Relaxed structures: Pm-3n Nb3Sn(100) on Cmcm CaAg(010)

4 cells of Nb3Sn(100) on 6 of CaAg(010), with [001] along [10-2]; the film is strained by +4.4% and −4.1% in the plane and +0.3% along its normal. The learned potential PET-MAD placed the film on the substrate, for up to three pairs of terminations. DFT then relaxed up to 6 Å on each side of the interface, with the rest of the substrate held and the rest of the film rigid, and the same atoms of each slab alone.

The interface (36 Ag, 36 Ca, 60 Nb and 20 Sn atoms), relaxed in r2SCAN+rVV10:
152
Lattice="3.9794 9.3906 0 -11.9383 0 0 0 0 43.2" pbc="T T F"
Ca -7.957 1.175 7.556
Ca -3.978 1.175 7.556
Ca 0.002 1.175 7.556
Ca -7.957 5.87 7.556
Ca -3.977 5.87 7.556
Ca 0.002 5.87 7.556
Ag -9.95 3.523 8.33
Ag -5.971 3.523 8.33
Ag -1.992 3.523 8.33
Ag -5.971 8.218 8.33
Ag -1.992 8.218 8.33
Ag 1.988 8.218 8.33
Ag -9.948 1.174 9.948
Ag -5.969 1.174 9.948
Ag -1.99 1.174 9.948
Ag -5.969 5.869 9.948
Ag -1.99 5.869 9.948
Ag 1.99 5.869 9.948
Ca -7.962 3.521 10.711
Ca -3.983 3.521 10.711
Ca -0.003 3.521 10.711
Ca -7.962 8.216 10.711
Ca -3.983 8.216 10.711
Ca -0.003 8.216 10.711
Ca -9.949 1.174 13.119
Ca -5.969 1.174 13.119
Ca -1.99 1.174 13.119
Ca -5.969 5.869 13.119
Ca -1.99 5.869 13.119
Ca 1.99 5.869 13.119
Ag -7.959 3.522 13.894
Ag -3.979 3.522 13.894
Ag 0 3.522 13.894
Ag -7.959 8.217 13.894
Ag -3.979 8.217 13.894
Ag 0 8.217 13.894
Ag -7.959 1.174 15.543
Ag -3.979 1.174 15.543
Ag 0 1.174 15.543
Ag -7.959 5.869 15.543
Ag -3.979 5.869 15.543
Ag 0 5.869 15.543
Ca -9.949 3.522 16.319
Ca -5.969 3.522 16.319
Ca -1.99 3.522 16.319
Ca -5.969 8.217 16.319
Ca -1.99 8.217 16.319
Ca 1.99 8.217 16.319
Ca 0.056 1.109 18.722
Ca -7.991 1.244 18.703
Ca -4.067 1.209 18.714
Ca -3.887 5.845 18.715
Ca 0.042 5.801 18.701
Ca -8.011 5.943 18.723
Ag -1.931 3.459 19.495
Ag -6.025 3.598 19.497
Ag 1.858 8.135 19.522
Ag -1.98 8.22 19.473
Ag -5.837 8.311 19.524
Ag -9.94 3.524 19.575
Ag -2.089 1.103 20.985
Ag -5.862 5.958 20.989
Ag -6.292 1.314 21.114
Ag -1.653 5.742 21.114
Ag -9.38 1.16 21.445
Ag 1.427 5.895 21.443
Ca -7.962 8.225 21.854
Ca 0.122 2.825 22.009
Ca -3.977 3.532 22.026
Ca -8.07 4.243 22.013
Ca -3.74 8.007 21.993
Ca -0.223 8.446 21.997
Nb -2.117 0.609 23.75
Nb -7.538 1.749 23.662
Nb -0.413 5.319 23.668
Nb -5.835 6.481 23.75
Sn -4.882 1.188 24.824
Sn -9.943 3.543 24.781
Sn -3.069 5.901 24.824
Nb -9.634 0.578 24.863
Nb 1.683 6.511 24.861
Sn -7.955 8.241 25.002
Nb -2.645 3.003 25.11
Nb -5.305 4.089 25.111
Nb -0.719 7.64 25.102
Nb -3.25 8.837 25.102
Nb -0.239 1.778 25.192
Nb -7.712 5.315 25.192
Nb -2.463 0.087 26.231
Nb -7.455 2.301 26.174
Nb -0.493 4.789 26.177
Nb -5.488 7.005 26.231
Nb -5.51 0.023 27.584
Nb -11.49 0.074 27.639
Nb -10.403 2.354 27.563
Nb -4.458 2.372 27.59
Nb -9.485 4.737 27.562
Nb -3.493 4.721 27.591
Nb -8.398 7.019 27.64
Nb -2.44 7.069 27.583
Sn 0.557 7.097 27.628
Sn -4.527 9.386 27.627
Sn -1.485 2.432 27.699
Sn -6.465 4.659 27.699
Nb -2.467 0.059 29.003
Nb -7.484 2.314 28.99
Nb -0.468 4.779 28.99
Nb -5.483 7.034 29.003
Nb -9.66 0.631 30.27
Sn -4.971 1.2 30.27
Nb -0.279 1.768 30.27
Nb -2.696 2.979 30.27
Sn -9.945 3.548 30.27
Nb -5.253 4.115 30.27
Nb -7.67 5.326 30.27
Sn -2.981 5.895 30.27
Nb 1.711 6.463 30.27
Nb -0.706 7.674 30.27
Sn -7.955 8.243 30.27
Nb -3.264 8.81 30.27
Nb -2.485 0.025 31.556
Nb -7.46 2.373 31.556
Nb -0.496 4.721 31.556
Nb -5.47 7.068 31.556
Sn -8.452 0.025 32.829
Sn -1.488 2.373 32.829
Sn -6.463 4.721 32.829
Sn 0.502 7.068 32.829
Nb -11.454 0.052 32.969
Nb -10.428 2.345 32.966
Nb -4.49 2.399 32.969
Nb -9.464 4.747 32.969
Nb -3.464 4.693 32.966
Nb -8.438 7.041 32.966
Nb -2.5 7.095 32.969
Nb -1.474 9.388 32.966
Nb -2.486 0.027 34.354
Nb -7.46 2.375 34.354
Nb -0.496 4.723 34.354
Nb -5.47 7.07 34.354
Nb -9.633 0.603 35.352
Nb -0.313 1.796 35.353
Nb -2.67 2.951 35.352
Nb -5.287 4.144 35.353
Nb -7.644 5.298 35.352
Nb 1.677 6.492 35.353
Nb -0.68 7.646 35.352
Nb -3.297 8.839 35.353
Sn -4.972 1.2 35.672
Sn -9.946 3.548 35.672
Sn -2.982 5.896 35.672
Sn -7.956 8.243 35.672

The strained slab of Pm-3n Nb3Sn(100) alone (60 Nb and 20 Sn atoms), relaxed in r2SCAN+rVV10:
80
Lattice="3.9794 9.3906 0 -11.9383 0 0 0 0 25.6" pbc="T T F"
Nb -2.481 0.031 6.857
Nb -7.455 2.379 6.857
Nb -0.491 4.726 6.857
Nb -5.466 7.074 6.857
Sn -4.968 1.204 7.856
Sn -9.942 3.551 7.856
Sn -2.978 5.899 7.856
Sn -7.953 8.247 7.856
Nb -9.613 0.648 8.143
Nb -0.321 1.759 8.144
Nb -2.649 2.995 8.143
Nb -5.295 4.107 8.144
Nb -7.624 5.343 8.143
Nb 1.669 6.455 8.144
Nb -0.66 7.691 8.143
Nb -3.306 8.802 8.144
Nb -2.48 0.03 9.279
Nb -7.454 2.378 9.279
Nb -0.49 4.725 9.279
Nb -5.465 7.073 9.279
Nb -11.429 0.05 10.632
Nb -5.47 0.01 10.632
Nb -10.444 2.358 10.632
Nb -4.465 2.397 10.632
Nb -9.44 4.745 10.632
Nb -3.48 4.706 10.632
Nb -8.454 7.053 10.632
Nb -2.475 7.093 10.632
Sn -8.449 0.03 10.734
Sn -1.485 2.378 10.734
Sn -6.46 4.725 10.734
Sn 0.504 7.073 10.734
Nb -2.481 0.03 12.064
Nb -7.455 2.378 12.064
Nb -0.491 4.725 12.064
Nb -5.465 7.073 12.064
Nb -9.657 0.635 13.319
Sn -4.968 1.204 13.319
Nb -0.277 1.772 13.32
Nb -2.693 2.983 13.319
Sn -9.942 3.552 13.319
Nb -5.251 4.12 13.32
Nb -7.667 5.331 13.319
Sn -2.978 5.9 13.319
Nb 1.713 6.467 13.32
Nb -0.703 7.678 13.319
Sn -7.953 8.247 13.319
Nb -3.261 8.815 13.32
Nb -2.483 0.03 14.605
Nb -7.457 2.377 14.605
Nb -0.493 4.725 14.605
Nb -5.468 7.072 14.605
Sn -8.45 0.03 15.878
Sn -1.486 2.377 15.878
Sn -6.46 4.725 15.878
Sn 0.504 7.073 15.878
Nb -5.451 0.002 16.016
Nb -11.451 0.056 16.018
Nb -10.426 2.35 16.016
Nb -4.487 2.404 16.018
Nb -3.462 4.697 16.016
Nb -9.462 4.751 16.018
Nb -8.436 7.045 16.016
Nb -2.498 7.099 16.018
Nb -2.483 0.032 17.404
Nb -7.458 2.379 17.404
Nb -0.494 4.727 17.404
Nb -5.468 7.074 17.404
Nb -9.631 0.607 18.401
Nb -0.31 1.801 18.402
Nb -2.667 2.955 18.401
Nb -5.285 4.148 18.402
Nb -7.641 5.303 18.401
Nb 1.679 6.496 18.402
Nb -0.677 7.65 18.401
Nb -3.295 8.843 18.402
Sn -4.969 1.205 18.721
Sn -9.944 3.553 18.721
Sn -2.979 5.9 18.721
Sn -7.954 8.248 18.721

The interface (36 Ag, 36 Ca, 60 Nb and 20 Sn atoms), relaxed in r2SCAN+rVV10:
152
Lattice="3.9794 9.3906 0 -11.9383 0 0 0 0 43.2" pbc="T T F"
Ca -7.957 1.175 7.441
Ca -3.978 1.175 7.441
Ca 0.002 1.175 7.441
Ca -7.957 5.87 7.441
Ca -3.977 5.87 7.441
Ca 0.002 5.87 7.441
Ag -9.95 3.523 8.215
Ag -5.971 3.523 8.215
Ag -1.992 3.523 8.215
Ag -5.971 8.218 8.215
Ag -1.992 8.218 8.215
Ag 1.988 8.218 8.215
Ag -9.948 1.174 9.833
Ag -5.969 1.174 9.833
Ag -1.99 1.174 9.833
Ag -5.969 5.869 9.833
Ag -1.99 5.869 9.833
Ag 1.99 5.869 9.833
Ca -7.962 3.521 10.596
Ca -3.983 3.521 10.596
Ca -0.003 3.521 10.596
Ca -7.962 8.216 10.596
Ca -3.983 8.216 10.596
Ca -0.003 8.216 10.596
Ca -9.949 1.174 13.004
Ca -5.969 1.174 13.004
Ca -1.99 1.174 13.004
Ca -5.969 5.869 13.004
Ca -1.99 5.869 13.004
Ca 1.99 5.869 13.004
Ag -7.959 3.522 13.779
Ag -3.979 3.522 13.779
Ag 0 3.522 13.779
Ag -7.959 8.217 13.779
Ag -3.979 8.217 13.779
Ag 0 8.217 13.779
Ag -7.959 1.174 15.428
Ag -3.979 1.174 15.428
Ag 0 1.174 15.428
Ag -7.959 5.869 15.428
Ag -3.979 5.869 15.428
Ag 0 5.869 15.428
Ca -9.949 3.522 16.204
Ca -5.969 3.522 16.204
Ca -1.99 3.522 16.204
Ca -5.969 8.217 16.204
Ca -1.99 8.217 16.204
Ca 1.99 8.217 16.204
Ca -3.886 5.825 18.548
Ca -8.036 5.916 18.538
Ca 0 5.864 18.627
Ca -0.031 0.999 18.691
Ca -7.956 1.172 18.715
Ca -3.94 1.339 18.704
Ag -10.193 3.498 19.195
Ag -1.737 8.241 19.19
Ag -5.847 3.592 19.416
Ag -6.071 8.153 19.439
Ag -1.702 3.475 19.521
Ag 1.713 8.243 19.506
Ca -8.141 3.821 21.258
Ag -5.955 5.859 21.259
Ca -3.77 7.912 21.27
Ag -1.99 1.145 21.386
Ag -1.372 5.845 21.385
Ag 1.379 5.821 21.378
Ag -6.414 1.516 21.515
Ag -9.35 0.889 21.6
Ca 0.463 2.877 21.826
Ca -3.635 3.999 21.824
Ca -8.307 7.684 21.804
Ca -0.446 8.773 21.831
Sn -4.543 2.151 24.041
Sn -9.438 4.695 23.976
Sn -2.494 6.916 23.972
Sn -11.361 0.069 24.053
Nb -7.508 2.324 24.145
Nb -6.426 4.594 24.076
Nb 0.581 6.938 24.149
Nb -5.503 7.002 24.077
Nb -1.58 2.3 24.175
Nb -0.574 4.678 24.155
Nb -4.425 9.265 24.18
Nb 1.596 9.313 24.177
Nb -10.468 2.386 25.323
Nb -3.528 4.567 25.294
Nb -8.401 7.041 25.292
Nb -1.459 9.225 25.322
Nb -8.246 4.037 26.627
Nb 1.307 5.229 26.632
Nb -1.295 6.378 26.631
Nb -3.682 7.568 26.632
Nb -0.685 0.544 26.668
Sn -7.952 1.111 26.724
Nb -3.285 1.672 26.665
Nb -5.664 2.882 26.664
Sn -1.002 3.466 26.73
Sn -5.966 5.803 26.692
Sn 1.012 8.141 26.729
Nb -6.262 8.724 26.668
Nb -10.449 2.292 27.933
Nb -3.492 4.631 27.932
Nb -8.439 6.974 27.932
Nb -1.479 9.312 27.933
Nb -7.466 2.3 29.318
Sn -4.473 2.282 29.317
Nb -1.478 2.261 29.318
Sn -9.447 4.629 29.317
Nb -6.452 4.608 29.318
Nb -0.502 4.648 29.318
Nb -5.477 6.996 29.318
Sn -2.483 6.977 29.317
Nb 0.512 6.956 29.318
Sn -7.457 9.325 29.317
Nb -4.463 9.304 29.318
Nb 1.487 9.343 29.318
Nb -10.443 2.282 30.68
Nb -3.479 4.63 30.68
Nb -8.453 6.977 30.68
Nb -1.489 9.325 30.68
Sn -7.954 1.106 31.914
Sn -0.99 3.453 31.914
Sn -5.964 5.801 31.914
Sn 1 8.149 31.914
Nb -0.713 0.534 31.984
Nb -3.258 1.676 31.983
Nb -5.688 2.881 31.984
Nb -8.232 4.024 31.983
Nb 1.276 5.229 31.984
Nb -1.268 6.372 31.983
Nb -3.698 7.577 31.984
Nb -6.243 8.719 31.983
Nb -10.441 2.277 33.321
Nb -3.477 4.625 33.321
Nb -8.451 6.972 33.321
Nb -1.487 9.32 33.321
Nb -1.445 2.333 34.544
Nb -6.42 4.681 34.544
Nb 0.544 7.029 34.544
Nb -4.43 9.376 34.544
Nb -7.505 2.224 34.556
Nb -0.541 4.571 34.556
Nb -5.515 6.919 34.556
Nb 1.449 9.267 34.556
Sn -4.476 2.278 34.704
Sn -9.45 4.626 34.704
Sn -2.486 6.974 34.704
Sn -7.46 9.321 34.704
Nb -10.473 2.291 35.793
Nb -3.509 4.639 35.793
Nb -8.483 6.987 35.793
Nb -1.519 9.334 35.793

The strained slab of Pm-3n Nb3Sn(100) alone (60 Nb and 20 Sn atoms), relaxed in r2SCAN+rVV10:
80
Lattice="3.9794 9.3906 0 -11.9383 0 0 0 0 25.6" pbc="T T F"
Sn -4.471 2.271 6.791
Sn -9.446 4.617 6.791
Sn -2.482 6.966 6.791
Sn -7.457 9.312 6.791
Nb -2.484 0.036 7.197
Nb -1.483 2.154 7.197
Nb -7.455 2.382 7.197
Nb -6.461 4.504 7.197
Nb -0.494 4.732 7.197
Nb 0.506 6.849 7.197
Nb -5.465 7.078 7.197
Nb -4.471 9.2 7.197
Nb -10.439 2.268 8.217
Nb -3.475 4.617 8.217
Nb -8.45 6.963 8.217
Nb -1.486 9.313 8.217
Nb -0.685 0.528 9.564
Nb -3.281 1.663 9.562
Nb -5.659 2.876 9.564
Nb -8.255 4.011 9.562
Nb 1.305 5.223 9.564
Nb -1.291 6.359 9.562
Nb -3.669 7.571 9.564
Nb -6.265 8.706 9.562
Sn -7.952 1.096 9.692
Sn -0.988 3.443 9.692
Sn -5.962 5.791 9.692
Sn 1.002 8.139 9.692
Nb -10.439 2.269 10.873
Nb -3.475 4.617 10.873
Nb -8.449 6.964 10.873
Nb -1.485 9.312 10.873
Nb -1.476 2.249 12.261
Nb -7.464 2.288 12.261
Sn -4.47 2.27 12.261
Sn -9.445 4.617 12.261
Nb -6.45 4.596 12.261
Nb -0.5 4.636 12.261
Nb 0.514 6.944 12.261
Nb -5.474 6.984 12.261
Sn -2.481 6.965 12.261
Sn -7.455 9.313 12.261
Nb -4.46 9.292 12.261
Nb 1.49 9.331 12.261
Nb -10.44 2.27 13.624
Nb -3.476 4.618 13.624
Nb -8.451 6.965 13.624
Nb -1.487 9.313 13.624
Nb -0.711 0.522 14.927
Sn -7.951 1.094 14.857
Nb -3.256 1.664 14.926
Nb -5.685 2.87 14.927
Sn -0.987 3.441 14.857
Nb -8.23 4.012 14.926
Nb 1.279 5.217 14.927
Sn -5.962 5.789 14.857
Nb -1.266 6.359 14.926
Nb -3.696 7.565 14.927
Sn 1.002 8.137 14.857
Nb -6.24 8.707 14.926
Nb -10.439 2.265 16.264
Nb -3.474 4.613 16.264
Nb -8.449 6.96 16.264
Nb -1.485 9.308 16.264
Nb -7.503 2.212 17.499
Nb -1.443 2.321 17.488
Nb -0.539 4.559 17.499
Nb -6.417 4.669 17.488
Nb -5.513 6.907 17.499
Nb 0.547 7.017 17.488
Nb 1.451 9.255 17.499
Nb -4.428 9.364 17.488
Sn -4.473 2.266 17.648
Sn -9.447 4.614 17.648
Sn -2.483 6.962 17.648
Sn -7.458 9.309 17.648
Nb -10.471 2.279 18.736
Nb -3.507 4.627 18.736
Nb -8.481 6.975 18.736
Nb -1.517 9.322 18.736
